Relaxed structures from a DFT study of the aqueous equilibrium [Mg(H2O)6]²⁺ + H3SiO4⁻ ⇌ [Mg(H3SiO4)(H2O)5]⁺ + H2O; ligand, in any protonation state: silicate

They can include metastable forms and fragments. Learned potentials proposed many of the starting structures.

A dissolved species (13 H, 1 Mg, 9 O and 1 Si atoms, charge +1, singlet), relaxed in B3LYP-D4 in a continuum of water:
24
pbc="F F F"
Mg -0.699 -0.63 0.017
O 1.273 -0.482 0.232
Si 2.17 0.81 0.151
O 1.925 1.534 -1.328
O 1.665 1.848 1.358
O 3.806 0.624 0.253
O -0.521 -2.357 -1.172
O -0.977 1.01 1.334
O -0.691 0.684 -1.666
O -2.778 -0.718 -0.323
O -0.987 -1.92 1.661
H 0.199 1.088 -1.782
H -1.211 -2.583 -1.816
H -1.649 1.677 1.132
H -3.208 0.03 -0.766
H -1.346 -2.808 1.508
H 2.069 2.724 1.437
H 2.325 2.396 -1.516
H 4.174 0.293 1.085
H 0.322 -2.496 -1.632
H -3.36 -0.952 0.418
H -0.933 0.318 -2.531
H -0.138 1.503 1.487
H -1.432 -1.592 2.459

A dissolved species (11 H, 1 Mg, 8 O and 1 Si atoms, charge +1, singlet), relaxed in B3LYP-D4 in a continuum of water:
21
pbc="F F F"
Mg 0.892 -0.442 0.08
O -3.293 0.411 1.469
Si -2.294 0.449 0.153
O -3.391 0.112 -1.036
O -1.709 2.001 -0.057
O -1.03 -0.496 0.219
O 1.811 -0.423 -1.737
O 2.127 -0.444 1.699
O 0.959 1.641 0.111
O 1.046 -2.52 0.102
H -2.881 0.531 2.336
H -3.05 0.038 -1.939
H -2.326 2.747 -0.087
H 2.095 -1.199 -2.242
H 2.072 0.36 -2.245
H 2.584 -1.226 2.044
H 2.623 0.33 2.006
H 1.546 2.153 -0.464
H 0.05 2.011 -0.003
H 0.312 -3.044 -0.255
H 1.856 -2.989 -0.155

A dissolved species (13 H, 1 Mg, 9 O and 1 Si atoms, charge +1, singlet), relaxed in B3LYP-D4 in a continuum of water:
24
pbc="F F F"
Mg 0.181 0.888 -0.128
O 0.962 -0.818 0.534
Si 0.325 -2.261 0.502
O 1.194 -3.454 1.238
O -1.182 -2.351 1.21
O 0.033 -2.634 -1.096
O -0.267 -0.034 -1.985
O -0.76 2.667 -0.757
O -1.758 0.37 0.613
O 1.965 1.618 -0.984
O 0.724 1.91 1.631
H 2.156 -3.446 1.121
H -1.225 -2.521 2.163
H -0.473 -3.433 -1.307
H -0.249 -1.015 -1.901
H -1.096 0.182 -2.438
H -1.715 2.657 -0.929
H -0.368 3.166 -1.492
H -2.156 0.928 1.299
H -1.783 -0.547 0.964
H 2.063 1.633 -1.948
H 2.332 2.46 -0.671
H 0.895 1.369 2.418
H 0.203 2.667 1.942

A dissolved species (13 H, 1 Mg, 9 O and 1 Si atoms, charge +1, singlet), relaxed in B3LYP-D4 in a continuum of water:
24
pbc="F F F"
Mg -0.693 -0.588 0.071
O 1.273 -0.408 0.311
Si 2.161 0.887 0.164
O 1.999 1.655 -1.307
O 1.584 2.005 1.257
O 3.787 0.674 0.34
O -0.482 -2.328 -1.093
O -1.009 1.066 1.36
O -0.674 0.712 -1.628
O -2.765 -0.705 -0.303
O -0.991 -1.854 1.731
H 0.209 1.116 -1.772
H -1.158 -2.56 -1.75
H -1.714 1.699 1.155
H -3.205 0.046 -0.732
H -1.341 -2.749 1.598
H 1.924 2.912 1.229
H 2.562 1.358 -2.037
H 4.086 0.06 1.028
H 0.371 -2.469 -1.534
H -3.351 -0.968 0.425
H -0.947 0.358 -2.488
H -0.185 1.596 1.454
H -1.439 -1.512 2.521

A dissolved species (11 H, 1 Mg, 8 O and 1 Si atoms, charge +1, singlet), relaxed in B3LYP-D4 in a continuum of water:
21
pbc="F F F"
Mg -0.274 -0.121 0.465
O 1.157 0.938 -0.833
Si 0.669 0.009 -2.148
O -0.374 -0.914 -1.394
O 1.962 -0.697 -2.881
O 0.13 0.965 -3.374
O 1.2 -1.5 1.049
O -1.69 -1.22 1.509
O -1.763 1.295 0.034
O 0.287 1.084 2.068
H -2.516 1.017 -0.512
H 1.181 -2.383 0.648
H -1.445 -1.872 2.184
H 1.215 1.354 2.15
H -0.684 1.466 -3.215
H 2.459 -1.352 -2.368
H -2.139 1.843 0.741
H 1.747 1.702 -0.889
H -2.521 -0.82 1.811
H 1.396 -1.642 1.989
H 0.005 0.847 2.966

A dissolved species (13 H, 1 Mg, 9 O and 1 Si atoms, charge +1, singlet), relaxed in B3LYP-D4 in a continuum of water:
24
pbc="F F F"
Mg -0.837 -0.127 -0.332
O 1.269 -0.091 -0.558
Si 2.362 -0.129 0.733
O 3.892 -0.262 0.138
O 1.949 -1.302 1.69
O 2.148 1.417 1.329
O -1.062 1.213 -1.914
O -0.906 -1.642 -1.772
O -2.885 -0.151 0.012
O -0.574 -1.474 1.222
O -0.596 1.565 0.898
H 1.535 0.391 -1.358
H 4.301 0.523 -0.258
H 0.411 -1.491 1.508
H 2.573 1.646 2.169
H -1.48 0.936 -2.745
H -1.382 2.112 -1.741
H -0.25 -2.355 -1.71
H -1.752 -2.085 -1.942
H -3.494 0.209 -0.652
H -3.32 -0.941 0.369
H -1.088 -1.319 2.028
H -1.147 1.647 1.692
H 0.332 1.712 1.194

A dissolved species (13 H, 1 Mg, 9 O and 1 Si atoms, charge +1, singlet), relaxed in B3LYP-D4 in a continuum of water:
24
pbc="F F F"
Mg -0.823 -0.26 -0.331
O 1.282 -0.114 -0.515
Si 2.341 -0.002 0.8
O 3.89 -0.078 0.247
O 1.979 -1.134 1.825
O 2.017 1.562 1.291
O -1.07 0.949 -2.013
O -0.791 -1.915 -1.609
O -2.877 -0.437 -0.091
O -0.523 -1.475 1.323
O -0.715 1.523 0.787
H 1.544 0.33 -1.338
H 4.262 0.703 -0.19
H 0.455 -1.421 1.627
H 2.392 1.861 2.133
H -1.512 0.617 -2.81
H -1.341 1.876 -1.922
H -0.053 -2.01 -2.232
H -1.588 -2.152 -2.11
H -3.468 0.279 -0.371
H -3.249 -0.781 0.737
H -1.059 -1.288 2.108
H 0.197 1.741 1.09
H -1.286 1.623 1.564

A dissolved species with 12 outer waters (37 H, 1 Mg, 21 O and 1 Si atoms, charge +1, singlet), relaxed in B3LYP-D4 in a continuum of water:
60
pbc="F F F"
Mg -0.619 -0.68 0.559
O 1.348 -0.36 0.812
Si 2.147 0.992 0.539
O 2.003 1.463 -1.058
O 1.418 2.199 1.398
O 3.753 0.911 0.854
O -0.549 -2.276 -0.843
O -0.974 0.944 1.9
O -0.687 0.691 -1.129
O -2.708 -0.829 0.336
O -0.648 -2.129 2.088
H 0.197 1.087 -1.296
H -0.966 -1.993 -1.689
H -1.843 1.392 1.782
H -3.253 -0.145 0.775
H -1.346 -2.798 1.947
H 1.647 3.15 1.22
H 2.338 0.784 -1.707
H 4.094 0.204 1.46
H 0.362 -2.577 -1.086
H -3.078 -1.704 0.552
H -0.915 0.174 -1.94
H -0.255 1.611 1.805
H -0.793 -1.735 2.98
O -0.857 -0.488 4.269
H -1.698 -0.444 4.75
H -0.94 0.173 3.543
O 2.047 -2.884 -1.415
H 2.296 -3.731 -1.814
H 2.377 -2.909 -0.479
O 2.836 -0.531 -2.663
H 2.414 -0.522 -3.535
H 2.56 -1.386 -2.252
O -3.538 1.635 1.297
H -3.467 2.042 0.4
H -4.232 2.115 1.772
O 2.067 4.754 0.802
H 2.121 4.645 -0.181
H 1.339 5.376 0.952
O 2.297 4.066 -1.837
H 1.541 4.307 -2.392
H 2.175 3.106 -1.634
O 2.642 -2.561 1.211
H 2.109 -3.139 1.778
H 2.102 -1.705 1.109
O 4.633 -1.139 2.421
H 3.999 -1.796 2.04
H 5.513 -1.444 2.15
O -1.661 -1.004 -3.027
H -1.379 -1.059 -3.952
H -2.575 -0.615 -3.033
O -2.52 -3.643 0.628
H -2.821 -4.546 0.45
H -1.829 -3.447 -0.041
O -4.046 0.282 -2.855
H -3.742 1.037 -2.297
H -4.693 -0.189 -2.308
O -2.926 2.27 -1.269
H -2.035 1.844 -1.214
H -2.781 3.156 -1.634
